Relaxed point defects in Hf3SiC (Cmcm)

Each is one defect in a periodic cell, named by the atoms that it adds and removes. Nearby atoms may have rearranged, and its site needn't be the most stable one. Unless it was free, the lattice is the bulk crystal's, which may come from another functional.

Al in place of one C atom (AlC11Hf36Si12), relaxed in r2SCAN:
60
Lattice="-10.2791 0 0 5.1395 5.5206 8.6725 0 22.0825 17.345" pbc="T T T"
C -6.803 0 0
C -3.476 0 0
Al 0 0 0
Hf 0 4.045 3.883
Hf -6.863 4.066 3.893
Hf -3.416 4.066 3.893
Hf -5.14 4.763 6.307
Hf -1.693 4.874 6.5
Hf 1.693 4.874 6.5
Si -5.14 8.223 6.549
Hf 0 6.984 8.201
Hf -7.064 7.095 8.201
Hf -3.215 7.095 8.201
C -6.838 11.041 8.672
C -3.441 11.041 8.672
C 0 11.041 8.672
Hf -5.14 9.557 9.128
Hf -1.716 9.593 9.108
Hf 1.716 9.593 9.108
Si 0 8.281 10.839
Hf 0 11.634 10.83
Hf -6.822 11.669 10.841
Hf -3.457 11.669 10.841
Si -3.39 8.301 10.855
Si 3.39 8.301 10.855
Si -8.599 13.724 10.892
Si -1.68 13.724 10.892
Hf -6.873 15.103 12.566
Hf -3.406 15.103 12.566
Hf 0 15.126 12.568
C -3.437 11.042 13.009
C 3.437 11.042 13.009
C 0 11.073 12.967
C -8.576 16.561 13.008
C -1.703 16.561 13.008
C -5.14 16.53 13.051
Hf -5.14 12.477 13.449
Hf -1.734 12.5 13.452
Hf 1.734 12.5 13.452
Si -3.46 13.879 15.126
Si 3.46 13.879 15.126
Hf -1.683 15.934 15.177
Hf 1.683 15.934 15.177
Hf -5.14 15.97 15.187
Si -8.53 19.302 15.162
Si -5.14 19.322 15.179
Si -1.749 19.302 15.162
Hf -6.856 18.01 16.909
Hf -3.423 18.01 16.909
Hf 0 18.046 16.89
Hf -1.924 20.509 17.817
Hf 1.924 20.509 17.817
Hf -5.14 20.619 17.817
Si 0 19.38 19.468
Hf -6.832 22.729 19.518
Hf -3.447 22.729 19.518
Hf 0 22.84 19.711
Hf -1.723 23.537 22.125
Hf 1.723 23.537 22.125
Hf -5.14 23.558 22.134

Au in place of one Hf atom (AuC12Hf35Si12), relaxed in r2SCAN:
60
Lattice="-10.2791 0 0 5.1395 5.5206 8.6725 0 22.0825 17.345" pbc="T T T"
Si -8.542 2.74 2.203
Si -5.14 2.744 2.163
Si -1.737 2.74 2.203
Hf -6.854 4.062 3.874
Hf -3.425 4.062 3.874
Hf 0 4.057 3.92
C -8.573 5.512 4.336
C -1.706 5.512 4.336
Hf -5.14 4.938 6.499
Hf -1.732 4.908 6.507
Hf 1.732 4.908 6.507
Hf -6.841 6.998 8.205
Hf -3.438 6.998 8.205
Hf 0 6.98 8.221
C -1.724 5.545 8.672
C 1.724 5.545 8.672
C -5.14 5.565 8.683
Hf -1.704 9.589 9.124
Hf 1.704 9.589 9.124
Au -5.14 9.471 9.385
Hf -6.875 11.659 10.825
Hf -3.404 11.659 10.825
Hf 0 11.674 10.824
Si -5.14 13.763 10.819
Hf -6.854 15.103 12.554
Hf -3.425 15.103 12.554
Hf 0 15.097 12.555
C 0 11.027 12.987
C -8.571 16.546 13.027
C -1.708 16.546 13.027
C -5.14 16.551 13.013
Hf -5.14 12.487 13.44
Hf -1.724 12.49 13.426
Hf 1.724 12.49 13.426
Si 0 13.764 15.047
Si -3.426 13.823 15.177
Si 3.426 13.823 15.177
Hf -5.14 15.92 15.171
Hf -1.688 15.899 15.198
Hf 1.688 15.899 15.198
Hf 0 17.94 16.919
Hf -6.835 18.042 16.868
Hf -3.444 18.042 16.868
C -5.14 16.561 17.336
C -1.777 16.616 17.325
C 1.777 16.616 17.325
Hf -5.14 20.649 17.791
Hf -1.706 20.647 17.788
Hf 1.706 20.647 17.788
Si -3.421 19.309 19.498
Si 3.421 19.309 19.498
Hf -6.864 22.72 19.519
Hf -3.415 22.72 19.519
Hf 0 22.69 19.536
Hf -1.72 23.534 22.137
Hf 1.72 23.534 22.137
Hf -5.14 23.512 22.16
Si -3.446 24.884 23.847
Si 0 24.89 23.835
Si 3.446 24.884 23.847

Au in place of one Si atom (AuC12Hf36Si11), relaxed in r2SCAN:
60
Lattice="-10.2791 0 0 5.1395 5.5206 8.6725 0 22.0825 17.345" pbc="T T T"
Si -8.562 2.76 2.168
Si -5.14 2.753 2.168
Si -1.717 2.76 2.168
Hf 0 4.037 3.907
Hf -6.846 4.06 3.901
Hf -3.433 4.06 3.901
C -8.568 5.515 4.345
C -1.711 5.515 4.345
Hf -5.14 4.916 6.495
Hf -1.709 4.878 6.514
Hf 1.709 4.878 6.514
Hf -6.856 6.994 8.224
Hf -3.423 6.994 8.224
Hf 0 6.981 8.233
C -5.14 5.533 8.658
C -1.705 5.53 8.674
C 1.705 5.53 8.674
Hf -5.14 9.558 9.102
Hf -1.706 9.58 9.107
Hf 1.706 9.58 9.107
Hf -6.83 11.588 10.841
Hf -3.449 11.588 10.841
Hf 0 11.668 10.841
Si -8.529 13.765 10.841
Si -1.75 13.765 10.841
Hf 0 15.11 12.55
Hf -6.857 15.139 12.592
Hf -3.422 15.139 12.592
C 0 11.049 13.004
C -5.14 16.574 13.024
Hf -5.14 12.453 13.507
Hf -1.725 12.49 13.451
Hf 1.725 12.49 13.451
Si -3.433 13.83 15.175
Si 0 13.807 15.164
Si 3.433 13.83 15.175
Hf -1.709 15.919 15.167
Hf 1.709 15.919 15.167
Hf -5.14 15.957 15.186
Si -5.14 19.328 15.19
Hf 0 17.974 16.846
Hf -6.864 18.01 16.903
Hf -3.415 18.01 16.903
C -5.14 16.569 17.35
C -1.711 16.556 17.336
C 1.711 16.556 17.336
Hf -5.14 20.63 17.804
Hf -1.718 20.66 17.762
Hf 1.718 20.66 17.762
Au 0 19.335 19.513
Hf -6.858 22.722 19.513
Hf -3.422 22.722 19.513
Hf 0 22.725 19.513
C -3.435 22.092 21.68
C 3.435 22.092 21.68
Hf -5.14 23.543 22.12
Hf -1.717 23.556 22.13
Hf 1.717 23.556 22.13
Si -3.433 24.871 23.851
Si 3.433 24.871 23.851

Au in place of one C atom (AuC11Hf36Si12), relaxed in r2SCAN:
60
Lattice="-10.2791 0 0 5.1395 5.5206 8.6725 0 22.0825 17.345" pbc="T T T"
C -6.806 0 0
C -3.473 0 0
Au 0 0 0
Hf 0 4.041 3.883
Hf -6.868 4.057 3.887
Hf -3.411 4.057 3.887
C -8.574 5.522 4.342
C -1.705 5.522 4.342
Hf -5.14 4.727 6.29
Hf -1.674 4.85 6.497
Hf 1.674 4.85 6.497
Si -5.14 8.264 6.538
Hf 0 6.987 8.193
Hf -7.119 7.115 8.164
Hf -3.16 7.115 8.164
C -6.842 11.041 8.672
C -3.437 11.041 8.672
C 0 11.041 8.672
Hf -5.14 9.575 9.129
Hf -1.714 9.601 9.109
Hf 1.714 9.601 9.109
Si 0 8.299 10.839
Hf 0 11.602 10.84
Hf -6.826 11.66 10.845
Hf -3.453 11.66 10.845
Si -3.388 8.314 10.852
Si 3.388 8.314 10.852
Si -8.623 13.687 10.914
Si -1.656 13.687 10.914
Hf -6.874 15.113 12.537
Hf -3.405 15.113 12.537
Hf 0 15.131 12.562
C 0 11.067 12.975
C -5.14 16.536 13.042
Hf -5.14 12.473 13.455
Hf -1.735 12.49 13.48
Hf 1.735 12.49 13.48
Si -3.483 13.916 15.103
Si 3.483 13.916 15.103
Hf -1.687 15.943 15.173
Hf 1.687 15.943 15.173
Hf -5.14 16.001 15.177
Si -8.527 19.289 15.166
Si -5.14 19.305 15.179
Si -1.752 19.289 15.166
Hf -6.854 18.002 16.908
Hf -3.425 18.002 16.908
Hf 0 18.028 16.888
Hf -5.14 20.616 17.824
Hf -1.979 20.488 17.854
Hf 1.979 20.488 17.854
Si 0 19.339 19.479
Hf -6.813 22.753 19.521
Hf -3.466 22.753 19.521
Hf 0 22.876 19.728
C -3.435 22.081 21.675
C 3.435 22.081 21.675
Hf -1.729 23.546 22.13
Hf 1.729 23.546 22.13
Hf -5.14 23.562 22.134

Ru in place of one Hf atom (C12Hf35RuSi12), relaxed in r2SCAN:
60
Lattice="-10.2791 0 0 5.1395 5.5206 8.6725 0 22.0825 17.345" pbc="T T T"
Si -5.14 2.755 2.173
Hf -6.861 4.054 3.878
Hf -3.419 4.054 3.878
Hf 0 4.058 3.906
C -8.57 5.509 4.342
C -5.14 5.507 4.328
C -1.709 5.509 4.342
Hf -5.14 4.921 6.505
Hf -1.724 4.898 6.518
Hf 1.724 4.898 6.518
Hf -6.828 7.02 8.217
Hf -3.451 7.02 8.217
Hf 0 6.986 8.222
C -1.724 5.537 8.678
C 1.724 5.537 8.678
C -5.14 5.553 8.678
C -6.846 11.026 8.665
C -3.433 11.026 8.665
C 0 11.027 8.672
Hf -1.717 9.567 9.118
Hf 1.717 9.567 9.118
Ru -5.14 9.604 9.273
Si -3.489 8.345 10.789
Si 3.489 8.345 10.789
Hf -6.835 11.605 10.837
Hf -3.444 11.605 10.837
Hf 0 11.649 10.834
Si -8.557 13.749 10.83
Si -1.722 13.749 10.83
Si -5.14 13.755 10.836
Hf -6.853 15.113 12.548
Hf -3.426 15.113 12.548
Hf 0 15.112 12.532
C -8.566 16.558 13.006
C -5.14 16.562 13.01
C -1.713 16.558 13.006
Hf -1.72 12.488 13.446
Hf 1.72 12.488 13.446
Hf -5.14 12.488 13.457
Si 0 13.805 15.106
Si -3.424 13.826 15.171
Si 3.424 13.826 15.171
Hf -5.14 15.932 15.173
Hf -1.682 15.904 15.18
Hf 1.682 15.904 15.18
Si -5.14 19.341 15.204
Hf 0 17.935 16.9
Hf -6.877 17.993 16.892
Hf -3.402 17.993 16.892
Hf -5.14 20.644 17.811
Hf -1.71 20.648 17.807
Hf 1.71 20.648 17.807
Hf 0 22.72 19.525
Hf -6.894 22.768 19.51
Hf -3.385 22.768 19.51
Hf -5.14 23.528 22.144
Hf -1.716 23.541 22.145
Hf 1.716 23.541 22.145
Si -3.441 24.876 23.859
Si 3.441 24.876 23.859

Ru in place of one Si atom (C12Hf36RuSi11), relaxed in r2SCAN:
60
Lattice="-10.2791 0 0 5.1395 5.5206 8.6725 0 22.0825 17.345" pbc="T T T"
Si -8.563 2.75 2.168
Si -5.14 2.743 2.168
Si -1.716 2.75 2.168
Hf 0 4.041 3.909
Hf -6.855 4.063 3.889
Hf -3.424 4.063 3.889
C -8.57 5.52 4.341
C -1.709 5.52 4.341
Hf -5.14 4.91 6.493
Hf -1.718 4.883 6.511
Hf 1.718 4.883 6.511
Hf -6.858 6.985 8.219
Hf -3.422 6.985 8.219
Hf 0 6.974 8.229
C -1.711 5.522 8.673
C 1.711 5.522 8.673
C -5.14 5.55 8.652
C 0 11.042 8.68
Hf -5.14 9.562 9.1
Hf -1.716 9.584 9.12
Hf 1.716 9.584 9.12
Hf -6.79 11.656 10.841
Hf -3.489 11.656 10.841
Hf 0 11.672 10.841
Si -8.555 13.764 10.841
Ru -5.14 13.784 10.841
Si -1.724 13.764 10.841
Hf -6.815 15.111 12.532
Hf -3.464 15.111 12.532
Hf 0 15.105 12.558
C 0 11.042 13.001
Hf -5.14 12.485 13.471
Hf -1.716 12.485 13.468
Hf 1.716 12.485 13.468
Si -3.432 13.833 15.181
Si 0 13.823 15.169
Si 3.432 13.833 15.181
Hf -1.718 15.924 15.17
Hf 1.718 15.924 15.17
Hf -5.14 15.951 15.188
Hf -6.856 18.005 16.886
Hf -3.423 18.005 16.886
Hf 0 18.006 16.883
C -1.709 16.562 17.34
C 1.709 16.562 17.34
Hf -5.14 20.625 17.795
Hf -1.675 20.632 17.822
Hf 1.675 20.632 17.822
Hf -6.868 22.708 19.513
Hf -3.411 22.708 19.513
Hf 0 22.727 19.513
C -3.429 22.084 21.681
C 0 22.112 21.702
C 3.429 22.084 21.681
Hf -5.14 23.536 22.124
Hf -1.718 23.546 22.134
Hf 1.718 23.546 22.134
Si -3.432 24.874 23.845
Si 3.432 24.874 23.845
Si 0 24.864 23.857

Ru in place of one C atom (C11Hf36RuSi12), relaxed in r2SCAN:
60
Lattice="-10.2791 0 0 5.1395 5.5206 8.6725 0 22.0825 17.345" pbc="T T T"
C -6.798 0 0
C -3.481 0 0
Ru 0 0 0
Hf 0 4.048 3.884
Hf -6.865 4.068 3.907
Hf -3.414 4.068 3.907
C -8.569 5.527 4.343
C -1.71 5.527 4.343
Hf -5.14 4.756 6.377
Hf -1.65 4.857 6.491
Hf 1.65 4.857 6.491
Si -5.14 8.268 6.518
Hf 0 6.985 8.192
Hf -7.055 7.068 8.212
Hf -3.224 7.068 8.212
C -6.84 11.041 8.672
C -3.439 11.041 8.672
C 0 11.041 8.672
Hf -5.14 9.565 9.129
Hf -1.718 9.601 9.114
Hf 1.718 9.601 9.114
Hf 0 11.622 10.842
Hf -6.82 11.67 10.843
Hf -3.459 11.67 10.843
Si -3.378 8.313 10.863
Si 0 8.31 10.858
Si 3.378 8.313 10.863
Si -8.605 13.714 10.896
Si -1.675 13.714 10.896
Hf -6.866 15.105 12.549
Hf -3.413 15.105 12.549
Hf 0 15.127 12.555
C 0 11.068 12.993
C -5.14 16.535 13.024
Hf -5.14 12.476 13.462
Hf -1.727 12.498 13.469
Hf 1.727 12.498 13.469
Si -3.465 13.889 15.122
Si 3.465 13.889 15.122
Hf -1.681 15.933 15.175
Hf 1.681 15.933 15.175
Hf -5.14 15.981 15.175
Si -8.518 19.29 15.154
Si -5.14 19.293 15.159
Si -1.761 19.29 15.154
Hf -6.858 18.002 16.903
Hf -3.421 18.002 16.903
Hf 0 18.038 16.888
Hf -1.915 20.536 17.806
Hf 1.915 20.536 17.806
Hf -5.14 20.618 17.825
Si 0 19.335 19.499
Hf -6.79 22.746 19.527
Hf -3.489 22.746 19.527
Hf 0 22.848 19.641
C -3.43 22.076 21.674
C 3.43 22.076 21.674
Hf -1.726 23.536 22.111
Hf 1.726 23.536 22.111
Hf -5.14 23.556 22.133

Ni in place of one Hf atom (C12Hf35NiSi12), relaxed in r2SCAN:
60
Lattice="-10.2791 0 0 5.1395 5.5206 8.6725 0 22.0825 17.345" pbc="T T T"
Si -5.14 2.755 2.164
Hf -6.869 4.048 3.871
Hf -3.41 4.048 3.871
Hf 0 4.065 3.943
C -8.572 5.507 4.346
C -5.14 5.49 4.315
C -1.707 5.507 4.346
Hf -5.14 4.921 6.497
Hf -1.729 4.901 6.518
Hf 1.729 4.901 6.518
Hf -6.828 7.003 8.206
Hf -3.451 7.003 8.206
Hf 0 6.981 8.225
C -1.727 5.548 8.68
C 1.727 5.548 8.68
C -5.14 5.558 8.679
C -6.846 11.025 8.669
C -3.433 11.025 8.669
C 0 11.028 8.665
Hf -1.717 9.577 9.114
Hf 1.717 9.577 9.114
Ni -5.14 9.741 9.394
Si -3.529 8.348 10.789
Si 3.529 8.348 10.789
Hf -6.846 11.623 10.832
Hf -3.434 11.623 10.832
Hf 0 11.647 10.824
Si -8.557 13.759 10.826
Si -5.14 13.771 10.83
Si -1.722 13.759 10.826
Hf 0 15.102 12.539
Hf -6.861 15.105 12.555
Hf -3.418 15.105 12.555
C -8.57 16.552 13.015
C -5.14 16.555 13.016
C -1.709 16.552 13.015
Hf -5.14 12.492 13.447
Hf -1.722 12.479 13.424
Hf 1.722 12.479 13.424
Si 0 13.762 15.052
Si -3.422 13.82 15.174
Si 3.422 13.82 15.174
Hf -5.14 15.92 15.174
Hf -1.673 15.893 15.195
Hf 1.673 15.893 15.195
Hf 0 17.933 16.918
Hf -6.863 18.008 16.885
Hf -3.416 18.008 16.885
Hf -1.713 20.642 17.791
Hf 1.713 20.642 17.791
Hf -5.14 20.65 17.804
Hf 0 22.669 19.532
Hf -6.896 22.768 19.518
Hf -3.383 22.768 19.518
Hf -5.14 23.516 22.148
Hf -1.718 23.534 22.139
Hf 1.718 23.534 22.139
Si -3.442 24.873 23.855
Si 0 24.867 23.866
Si 3.442 24.873 23.855

Ni in place of one Si atom (C12Hf36NiSi11), relaxed in r2SCAN:
60
Lattice="-10.2791 0 0 5.1395 5.5206 8.6725 0 22.0825 17.345" pbc="T T T"
Si -8.565 2.74 2.168
Si -5.14 2.742 2.168
Si -1.714 2.74 2.168
Hf -6.86 4.069 3.886
Hf -3.419 4.069 3.886
Hf 0 4.058 3.894
Hf -5.14 4.909 6.495
Hf -1.718 4.88 6.512
Hf 1.718 4.88 6.512
Hf -6.857 6.976 8.229
Hf -3.422 6.976 8.229
Hf 0 6.969 8.239
C -5.14 5.532 8.658
C 0 11.045 8.682
Hf -5.14 9.579 9.115
Hf -1.72 9.59 9.123
Hf 1.72 9.59 9.123
Hf -6.758 11.707 10.841
Hf -3.521 11.707 10.841
Hf 0 11.679 10.841
Si -8.543 13.776 10.841
Si -1.736 13.776 10.841
Hf -6.804 15.097 12.538
Hf -3.475 15.097 12.538
Hf 0 15.102 12.561
C -3.427 11.048 13.009
C 0 11.045 12.999
C 3.427 11.048 13.009
C -8.564 16.552 13.008
C -5.14 16.573 13.023
C -1.715 16.552 13.008
Hf -5.14 12.478 13.492
Hf -1.723 12.488 13.459
Hf 1.723 12.488 13.459
Si -3.433 13.828 15.188
Si 0 13.814 15.174
Si 3.433 13.828 15.188
Hf -1.718 15.921 15.169
Hf 1.718 15.921 15.169
Hf -5.14 15.951 15.187
Hf -6.863 18.009 16.895
Hf -3.417 18.009 16.895
Hf 0 17.999 16.862
C -1.712 16.569 17.344
C 1.712 16.569 17.344
C -6.855 22.072 17.346
C -3.424 22.072 17.346
Hf -5.14 20.623 17.793
Hf -1.664 20.618 17.816
Hf 1.664 20.618 17.816
Ni 0 19.365 19.513
Hf -6.864 22.696 19.513
Hf -3.415 22.696 19.513
Hf 0 22.715 19.513
Hf -5.14 23.531 22.115
Hf -1.717 23.538 22.125
Hf 1.717 23.538 22.125
Si -3.433 24.87 23.839
Si 3.433 24.87 23.839
Si 0 24.856 23.853

Ni in place of one C atom (C11Hf36NiSi12), relaxed in r2SCAN:
60
Lattice="-10.2791 0 0 5.1395 5.5206 8.6725 0 22.0825 17.345" pbc="T T T"
C -6.813 0 0
C -3.467 0 0
Ni 0 0 0
Si -8.536 2.778 2.186
Si -1.743 2.778 2.186
Hf -6.86 4.066 3.909
Hf -3.419 4.066 3.909
Hf 0 4.05 3.885
C -8.571 5.525 4.341
C -1.708 5.525 4.341
Hf -5.14 4.816 6.419
Hf -1.669 4.869 6.497
Hf 1.669 4.869 6.497
Si -5.14 8.249 6.535
Hf -7.019 7.047 8.219
Hf -3.26 7.047 8.219
Hf 0 6.985 8.207
C -6.845 11.041 8.672
C -3.434 11.041 8.672
C 0 11.041 8.672
Hf -5.14 9.575 9.128
Hf -1.718 9.593 9.108
Hf 1.718 9.593 9.108
Hf 0 11.625 10.844
Hf -6.824 11.666 10.842
Hf -3.455 11.666 10.842
Si 0 8.3 10.851
Si -8.595 13.729 10.878
Si -1.684 13.729 10.878
Hf -6.871 15.102 12.558
Hf -3.408 15.102 12.558
Hf 0 15.12 12.56
C 0 11.062 13.008
C -5.14 16.541 13.01
Hf -5.14 12.483 13.458
Hf -1.732 12.501 13.46
Hf 1.732 12.501 13.46
Si -3.456 13.875 15.139
Si 3.456 13.875 15.139
Hf -1.685 15.937 15.175
Hf 1.685 15.937 15.175
Hf -5.14 15.979 15.173
Si -5.14 19.303 15.166
Hf -6.858 18.01 16.91
Hf -3.421 18.01 16.91
Hf 0 18.028 16.889
Hf -5.14 20.618 17.81
Hf -1.879 20.556 17.799
Hf 1.879 20.556 17.799
Si 0 19.355 19.483
Hf -6.808 22.734 19.521
Hf -3.471 22.734 19.521
Hf 0 22.787 19.599
C -3.431 22.078 21.677
C 3.431 22.078 21.677
Hf -1.72 23.537 22.108
Hf 1.72 23.537 22.108
Hf -5.14 23.553 22.132
Si -3.396 24.825 23.832
Si 3.396 24.825 23.832

Co in place of one Hf atom (C12CoHf35Si12, net moment 1.4 μB), relaxed in r2SCAN:
60
Lattice="-10.2791 0 0 5.1395 5.5206 8.6725 0 22.0825 17.345" pbc="T T T"
Si -8.639 2.696 2.168
Si -1.64 2.696 2.168
Si -5.14 2.758 2.168
Hf -6.863 4.053 3.896
Hf -3.416 4.053 3.896
Hf 0 4.075 3.913
C -8.563 5.512 4.346
C -1.716 5.512 4.346
C -5.14 5.511 4.353
Hf -5.14 4.917 6.532
Hf -1.708 4.897 6.523
Hf 1.708 4.897 6.523
Si -5.14 8.291 6.517
Hf 0 6.984 8.216
Hf -6.833 6.975 8.278
Hf -3.446 6.975 8.278
Hf -5.14 9.595 9.096
Hf -1.724 9.574 9.112
Hf 1.724 9.574 9.112
Hf -6.87 11.637 10.841
Hf -3.409 11.637 10.841
Hf 0 11.65 10.841
Si -5.14 13.678 10.841
Si -8.56 13.776 10.841
Si -1.719 13.776 10.841
Hf -6.811 15.11 12.515
Hf -3.468 15.11 12.515
Hf 0 15.118 12.544
Hf -5.14 12.5 13.46
Hf -1.714 12.491 13.455
Hf 1.714 12.491 13.455
Hf -5.14 15.958 15.149
Si -3.419 13.823 15.168
Si 3.419 13.823 15.168
Hf -1.708 15.938 15.158
Hf 1.708 15.938 15.158
Hf -6.854 18.011 16.899
Hf -3.425 18.011 16.899
Hf 0 18.021 16.894
C -5.14 16.553 17.328
C -1.716 16.554 17.335
C 1.716 16.554 17.335
C -6.886 22.083 17.367
C -3.393 22.083 17.367
C 0 22.106 17.457
Hf -5.14 20.639 17.81
Hf -1.672 20.631 17.839
Hf 1.672 20.631 17.839
Hf -6.806 22.739 19.513
Hf -3.473 22.739 19.513
Co 0 22.866 19.513
C 0 22.106 21.57
C -3.393 22.083 21.659
C 3.393 22.083 21.659
Hf -5.14 23.546 22.138
Hf -1.693 23.537 22.075
Hf 1.693 23.537 22.075
Si 0 24.853 23.837
Si -3.419 24.865 23.858
Si 3.419 24.865 23.858

Co in place of one Si atom (C12CoHf36Si11, net moment 0.9 μB), relaxed in r2SCAN:
60
Lattice="-10.2791 0 0 5.1395 5.5206 8.6725 0 22.0825 17.345" pbc="T T T"
Si -8.562 2.746 2.168
Si -5.14 2.74 2.168
Si -1.717 2.746 2.168
Hf -6.857 4.068 3.887
Hf -3.422 4.068 3.887
Hf 0 4.055 3.899
Hf -5.14 4.91 6.494
Hf -1.72 4.881 6.512
Hf 1.72 4.881 6.512
Hf -6.858 6.978 8.224
Hf -3.422 6.978 8.224
Hf 0 6.968 8.236
C -5.14 5.541 8.657
C 0 11.046 8.682
Hf -5.14 9.575 9.11
Hf -1.718 9.589 9.122
Hf 1.718 9.589 9.122
Hf -6.77 11.689 10.841
Hf -3.509 11.689 10.841
Hf 0 11.685 10.841
Si -8.534 13.776 10.841
Co -5.14 13.798 10.841
Si -1.745 13.776 10.841
Hf -6.797 15.101 12.528
Hf -3.482 15.101 12.528
Hf 0 15.1 12.558
C -3.427 11.047 13.012
C 0 11.046 12.999
C 3.427 11.047 13.012
C -8.563 16.554 13.008
C -1.716 16.554 13.008
Hf -5.14 12.482 13.481
Hf -1.72 12.487 13.465
Hf 1.72 12.487 13.465
Si -3.434 13.83 15.187
Si 0 13.819 15.172
Si 3.434 13.83 15.187
Hf -1.72 15.922 15.169
Hf 1.72 15.922 15.169
Hf -5.14 15.951 15.188
Hf -6.859 18.008 16.889
Hf -3.42 18.008 16.889
Hf 0 18.002 16.873
C -1.712 16.567 17.341
C 1.712 16.567 17.341
C -6.855 22.075 17.346
C -3.424 22.075 17.346
Hf -5.14 20.621 17.796
Hf -1.658 20.622 17.826
Hf 1.658 20.622 17.826
Hf -6.866 22.697 19.513
Hf -3.413 22.697 19.513
Hf 0 22.724 19.513
C 0 22.103 21.696
Hf -5.14 23.53 22.117
Hf -1.718 23.54 22.129
Hf 1.718 23.54 22.129
Si -3.434 24.871 23.84
Si 3.434 24.871 23.84
Si 0 24.861 23.854

Co in place of one C atom (C11CoHf36Si12), relaxed in r2SCAN:
60
Lattice="-10.2791 0 0 5.1395 5.5206 8.6725 0 22.0825 17.345" pbc="T T T"
C -6.813 0 0
C -3.466 0 0
Co 0 0 0
Si -8.529 2.778 2.189
Si -1.75 2.778 2.189
Hf -6.86 4.07 3.915
Hf -3.419 4.07 3.915
Hf 0 4.051 3.883
C -8.569 5.527 4.342
C -1.71 5.527 4.342
Hf -5.14 4.819 6.442
Hf -1.655 4.869 6.494
Hf 1.655 4.869 6.494
Si -5.14 8.257 6.522
Hf -7.003 7.036 8.224
Hf -3.276 7.036 8.224
Hf 0 6.984 8.203
C -6.844 11.041 8.672
C -3.435 11.041 8.672
C 0 11.041 8.672
Hf -5.14 9.574 9.132
Hf -1.72 9.593 9.111
Hf 1.72 9.593 9.111
Hf 0 11.627 10.843
Hf -6.822 11.668 10.842
Hf -3.457 11.668 10.842
Si 0 8.305 10.858
Si -8.593 13.731 10.877
Si -1.686 13.731 10.877
Hf -6.869 15.101 12.558
Hf -3.41 15.101 12.558
Hf 0 15.119 12.557
C 0 11.062 13.011
C -5.14 16.541 13.006
C -8.569 16.556 13.003
C -1.71 16.556 13.003
Hf -5.14 12.484 13.461
Hf -1.73 12.502 13.459
Hf 1.73 12.502 13.459
Si -3.453 13.872 15.14
Si 3.453 13.872 15.14
Hf -1.683 15.935 15.175
Hf 1.683 15.935 15.175
Hf -5.14 15.977 15.174
Si -5.14 19.299 15.16
Hf -6.86 18.01 16.907
Hf -3.419 18.01 16.907
Hf 0 18.03 16.885
Hf -5.14 20.619 17.814
Hf -1.863 20.567 17.793
Hf 1.863 20.567 17.793
Si 0 19.347 19.495
Hf -6.795 22.734 19.523
Hf -3.484 22.734 19.523
Hf 0 22.784 19.575
Hf -1.72 23.534 22.102
Hf 1.72 23.534 22.102
Hf -5.14 23.552 22.134
Si -3.39 24.825 23.828
Si 3.39 24.825 23.828
